Relaxed structures from a DFT study of a single Cu adatom on bare wurtzite ZnO(10-10)

They can include metastable forms and reference structures, such as a clean host or a free molecule. Learned potentials proposed many of the starting structures, and made any amorphous part.

A clean slab (64 O and 64 Zn atoms), relaxed in r2SCAN+rVV10 with the first 64 atoms held:
128
Lattice="12.9027 0 0 0 10.3924 0 0 0 24.8" pbc="T T F"
O 1.607 1.972 2
O 4.833 1.972 2
O 8.059 1.972 2
O 11.284 1.972 2
O 1.607 7.168 2
O 4.833 7.168 2
O 8.059 7.168 2
O 11.284 7.168 2
Zn 1.607 0.163 2.344
Zn 4.833 0.163 2.344
Zn 8.059 0.163 2.344
Zn 11.284 0.163 2.344
Zn 1.607 5.359 2.344
Zn 4.833 5.359 2.344
Zn 8.059 5.359 2.344
Zn 11.284 5.359 2.344
Zn 3.22 2.578 2.815
Zn 6.446 2.578 2.815
Zn 9.671 2.578 2.815
Zn 12.897 2.578 2.815
Zn 3.22 7.774 2.815
Zn 6.446 7.774 2.815
Zn 9.671 7.774 2.815
Zn 12.897 7.774 2.815
O 3.22 4.541 2.964
O 6.446 4.541 2.964
O 9.671 4.541 2.964
O 12.897 4.541 2.964
O 3.22 9.737 2.964
O 6.446 9.737 2.964
O 9.671 9.737 2.964
O 12.897 9.737 2.964
O 3.22 1.941 4.765
O 6.446 1.941 4.765
O 9.671 1.941 4.765
O 12.897 1.941 4.765
O 3.22 7.137 4.765
O 6.446 7.137 4.765
O 9.671 7.137 4.765
O 12.897 7.137 4.765
Zn 3.22 5.179 4.878
Zn 6.446 5.179 4.878
Zn 9.671 5.179 4.878
Zn 12.897 5.179 4.878
Zn 3.22 10.376 4.878
Zn 6.446 10.376 4.878
Zn 9.671 10.376 4.878
Zn 12.897 10.376 4.878
Zn 1.607 2.556 5.675
Zn 4.833 2.556 5.675
Zn 8.059 2.556 5.675
Zn 11.284 2.556 5.675
Zn 1.607 7.752 5.675
Zn 4.833 7.752 5.675
Zn 8.059 7.752 5.675
Zn 11.284 7.752 5.675
O 1.607 4.53 5.758
O 4.833 4.53 5.758
O 8.059 4.53 5.758
O 11.284 4.53 5.758
O 1.607 9.726 5.758
O 4.833 9.726 5.758
O 8.059 9.726 5.758
O 11.284 9.726 5.758
O 1.607 1.934 7.559
O 4.833 1.934 7.559
O 8.059 1.934 7.559
O 11.284 1.934 7.559
Zn 1.607 5.156 7.641
Zn 4.833 5.156 7.641
Zn 8.059 5.156 7.641
Zn 11.284 5.156 7.641
O 1.607 7.13 7.559
O 4.833 7.13 7.559
O 8.059 7.13 7.559
O 11.284 7.13 7.559
Zn 1.607 10.352 7.641
Zn 4.833 10.352 7.641
Zn 8.059 10.352 7.641
Zn 11.284 10.352 7.641
Zn 3.22 2.585 8.44
Zn 6.446 2.585 8.44
Zn 9.671 2.585 8.44
Zn 12.897 2.585 8.44
Zn 3.22 7.781 8.44
Zn 6.446 7.781 8.44
Zn 9.671 7.781 8.44
Zn 12.897 7.781 8.44
O 3.22 4.542 8.552
O 6.446 4.542 8.552
O 9.671 4.542 8.552
O 12.897 4.542 8.552
O 3.22 9.738 8.552
O 6.446 9.738 8.552
O 9.671 9.738 8.552
O 12.897 9.738 8.552
O 3.22 1.949 10.353
O 6.446 1.949 10.353
O 9.671 1.949 10.353
O 12.897 1.949 10.353
O 3.22 7.145 10.353
O 6.446 7.145 10.353
O 9.671 7.145 10.353
O 12.897 7.145 10.353
Zn 3.22 5.182 10.5
Zn 6.446 5.182 10.5
Zn 9.671 5.182 10.5
Zn 12.897 5.182 10.5
Zn 3.22 10.378 10.5
Zn 6.446 10.378 10.5
Zn 9.671 10.378 10.5
Zn 12.897 10.378 10.5
Zn 1.607 2.767 10.973
Zn 4.833 2.767 10.973
Zn 8.059 2.767 10.973
Zn 11.284 2.767 10.973
Zn 1.607 7.963 10.973
Zn 4.833 7.963 10.973
Zn 8.059 7.963 10.973
Zn 11.284 7.963 10.973
O 1.607 4.576 11.316
O 4.833 4.576 11.316
O 8.059 4.576 11.316
O 11.284 4.576 11.316
O 1.607 9.772 11.316
O 4.833 9.772 11.316
O 8.059 9.772 11.316
O 11.284 9.772 11.316

A clean slab (64 O and 64 Zn atoms), relaxed in rev-vdW-DF2 with the first 64 atoms held:
128
Lattice="12.9027 0 0 0 10.3924 0 0 0 24.8" pbc="T T F"
O 1.607 1.972 2
O 4.833 1.972 2
O 8.059 1.972 2
O 11.284 1.972 2
O 1.607 7.168 2
O 4.833 7.168 2
O 8.059 7.168 2
O 11.284 7.168 2
Zn 1.607 0.163 2.344
Zn 4.833 0.163 2.344
Zn 8.059 0.163 2.344
Zn 11.284 0.163 2.344
Zn 1.607 5.359 2.344
Zn 4.833 5.359 2.344
Zn 8.059 5.359 2.344
Zn 11.284 5.359 2.344
Zn 3.22 2.578 2.815
Zn 6.446 2.578 2.815
Zn 9.671 2.578 2.815
Zn 12.897 2.578 2.815
Zn 3.22 7.774 2.815
Zn 6.446 7.774 2.815
Zn 9.671 7.774 2.815
Zn 12.897 7.774 2.815
O 3.22 4.541 2.964
O 6.446 4.541 2.964
O 9.671 4.541 2.964
O 12.897 4.541 2.964
O 3.22 9.737 2.964
O 6.446 9.737 2.964
O 9.671 9.737 2.964
O 12.897 9.737 2.964
O 3.22 1.941 4.765
O 6.446 1.941 4.765
O 9.671 1.941 4.765
O 12.897 1.941 4.765
O 3.22 7.137 4.765
O 6.446 7.137 4.765
O 9.671 7.137 4.765
O 12.897 7.137 4.765
Zn 3.22 5.179 4.878
Zn 6.446 5.179 4.878
Zn 9.671 5.179 4.878
Zn 12.897 5.179 4.878
Zn 3.22 10.376 4.878
Zn 6.446 10.376 4.878
Zn 9.671 10.376 4.878
Zn 12.897 10.376 4.878
Zn 1.607 2.556 5.675
Zn 4.833 2.556 5.675
Zn 8.059 2.556 5.675
Zn 11.284 2.556 5.675
Zn 1.607 7.752 5.675
Zn 4.833 7.752 5.675
Zn 8.059 7.752 5.675
Zn 11.284 7.752 5.675
O 1.607 4.53 5.758
O 4.833 4.53 5.758
O 8.059 4.53 5.758
O 11.284 4.53 5.758
O 1.607 9.726 5.758
O 4.833 9.726 5.758
O 8.059 9.726 5.758
O 11.284 9.726 5.758
O 1.607 1.935 7.585
O 4.833 1.935 7.585
O 8.059 1.935 7.585
O 11.284 1.935 7.585
O 1.607 7.132 7.585
O 4.833 7.132 7.585
O 8.059 7.132 7.585
O 11.284 7.132 7.585
Zn 1.607 5.145 7.67
Zn 4.833 5.145 7.67
Zn 8.059 5.145 7.67
Zn 11.284 5.145 7.67
Zn 1.607 10.341 7.67
Zn 4.833 10.341 7.67
Zn 8.059 10.341 7.67
Zn 11.284 10.341 7.67
Zn 3.22 2.571 8.508
Zn 6.446 2.571 8.508
Zn 9.671 2.571 8.508
Zn 12.897 2.571 8.508
Zn 3.22 7.767 8.508
Zn 6.446 7.767 8.508
Zn 9.671 7.767 8.508
Zn 12.897 7.767 8.508
O 3.22 4.543 8.623
O 6.446 4.543 8.623
O 9.671 4.543 8.623
O 12.897 4.543 8.623
O 3.22 9.739 8.623
O 6.446 9.739 8.623
O 9.671 9.739 8.623
O 12.897 9.739 8.623
O 3.22 1.941 10.442
O 6.446 1.941 10.442
O 9.671 1.941 10.442
O 12.897 1.941 10.442
O 3.22 7.137 10.442
O 6.446 7.137 10.442
O 9.671 7.137 10.442
O 12.897 7.137 10.442
Zn 3.22 5.163 10.596
Zn 6.446 5.163 10.596
Zn 9.671 5.163 10.596
Zn 12.897 5.163 10.596
Zn 3.22 10.36 10.596
Zn 6.446 10.36 10.596
Zn 9.671 10.36 10.596
Zn 12.897 10.36 10.596
Zn 1.607 2.752 11.117
Zn 4.833 2.752 11.117
Zn 8.059 2.752 11.117
Zn 11.284 2.752 11.117
Zn 1.607 7.948 11.117
Zn 4.833 7.948 11.117
Zn 8.059 7.948 11.117
Zn 11.284 7.948 11.117
O 1.607 4.573 11.461
O 4.833 4.573 11.461
O 8.059 4.573 11.461
O 11.284 4.573 11.461
O 1.607 9.769 11.461
O 4.833 9.769 11.461
O 8.059 9.769 11.461
O 11.284 9.769 11.461

A clean slab (64 O and 64 Zn atoms), relaxed in PBEsol with the first 64 atoms held:
128
Lattice="12.9027 0 0 0 10.3924 0 0 0 24.8" pbc="T T F"
O 1.607 1.972 2
O 4.833 1.972 2
O 8.059 1.972 2
O 11.284 1.972 2
O 1.607 7.168 2
O 4.833 7.168 2
O 8.059 7.168 2
O 11.284 7.168 2
Zn 1.607 0.163 2.344
Zn 4.833 0.163 2.344
Zn 8.059 0.163 2.344
Zn 11.284 0.163 2.344
Zn 1.607 5.359 2.344
Zn 4.833 5.359 2.344
Zn 8.059 5.359 2.344
Zn 11.284 5.359 2.344
Zn 3.22 2.578 2.815
Zn 6.446 2.578 2.815
Zn 9.671 2.578 2.815
Zn 12.897 2.578 2.815
Zn 3.22 7.774 2.815
Zn 6.446 7.774 2.815
Zn 9.671 7.774 2.815
Zn 12.897 7.774 2.815
O 3.22 4.541 2.964
O 6.446 4.541 2.964
O 9.671 4.541 2.964
O 12.897 4.541 2.964
O 3.22 9.737 2.964
O 6.446 9.737 2.964
O 9.671 9.737 2.964
O 12.897 9.737 2.964
O 3.22 1.941 4.765
O 6.446 1.941 4.765
O 9.671 1.941 4.765
O 12.897 1.941 4.765
O 3.22 7.137 4.765
O 6.446 7.137 4.765
O 9.671 7.137 4.765
O 12.897 7.137 4.765
Zn 3.22 5.179 4.878
Zn 6.446 5.179 4.878
Zn 9.671 5.179 4.878
Zn 12.897 5.179 4.878
Zn 3.22 10.376 4.878
Zn 6.446 10.376 4.878
Zn 9.671 10.376 4.878
Zn 12.897 10.376 4.878
Zn 1.607 2.556 5.675
Zn 4.833 2.556 5.675
Zn 8.059 2.556 5.675
Zn 11.284 2.556 5.675
Zn 1.607 7.752 5.675
Zn 4.833 7.752 5.675
Zn 8.059 7.752 5.675
Zn 11.284 7.752 5.675
O 1.607 4.53 5.758
O 4.833 4.53 5.758
O 8.059 4.53 5.758
O 11.284 4.53 5.758
O 1.607 9.726 5.758
O 4.833 9.726 5.758
O 8.059 9.726 5.758
O 11.284 9.726 5.758
O 1.607 1.932 7.563
O 4.833 1.932 7.563
O 8.059 1.932 7.563
O 11.284 1.932 7.563
Zn 1.607 5.153 7.647
Zn 4.833 5.153 7.647
Zn 8.059 5.153 7.647
Zn 11.284 5.153 7.647
O 1.607 7.128 7.563
O 4.833 7.128 7.563
O 8.059 7.128 7.563
O 11.284 7.128 7.563
Zn 1.607 10.349 7.647
Zn 4.833 10.349 7.647
Zn 8.059 10.349 7.647
Zn 11.284 10.349 7.647
Zn 3.22 2.581 8.449
Zn 6.446 2.581 8.449
Zn 9.671 2.581 8.449
Zn 12.897 2.581 8.449
Zn 3.22 7.777 8.449
Zn 6.446 7.777 8.449
Zn 9.671 7.777 8.449
Zn 12.897 7.777 8.449
O 3.22 4.54 8.564
O 6.446 4.54 8.564
O 9.671 4.54 8.564
O 12.897 4.54 8.564
O 3.22 9.737 8.564
O 6.446 9.737 8.564
O 9.671 9.737 8.564
O 12.897 9.737 8.564
O 3.22 1.941 10.367
O 6.446 1.941 10.367
O 9.671 1.941 10.367
O 12.897 1.941 10.367
O 3.22 7.137 10.367
O 6.446 7.137 10.367
O 9.671 7.137 10.367
O 12.897 7.137 10.367
Zn 3.22 5.175 10.519
Zn 6.446 5.175 10.519
Zn 9.671 5.175 10.519
Zn 12.897 5.175 10.519
Zn 3.22 10.371 10.519
Zn 6.446 10.371 10.519
Zn 9.671 10.371 10.519
Zn 12.897 10.371 10.519
Zn 1.607 2.775 10.969
Zn 4.833 2.775 10.969
Zn 8.059 2.775 10.969
Zn 11.284 2.775 10.969
Zn 1.607 7.971 10.969
Zn 4.833 7.971 10.969
Zn 8.059 7.971 10.969
Zn 11.284 7.971 10.969
O 1.607 4.577 11.344
O 4.833 4.577 11.344
O 8.059 4.577 11.344
O 11.284 4.577 11.344
O 1.607 9.774 11.344
O 4.833 9.774 11.344
O 8.059 9.774 11.344
O 11.284 9.774 11.344
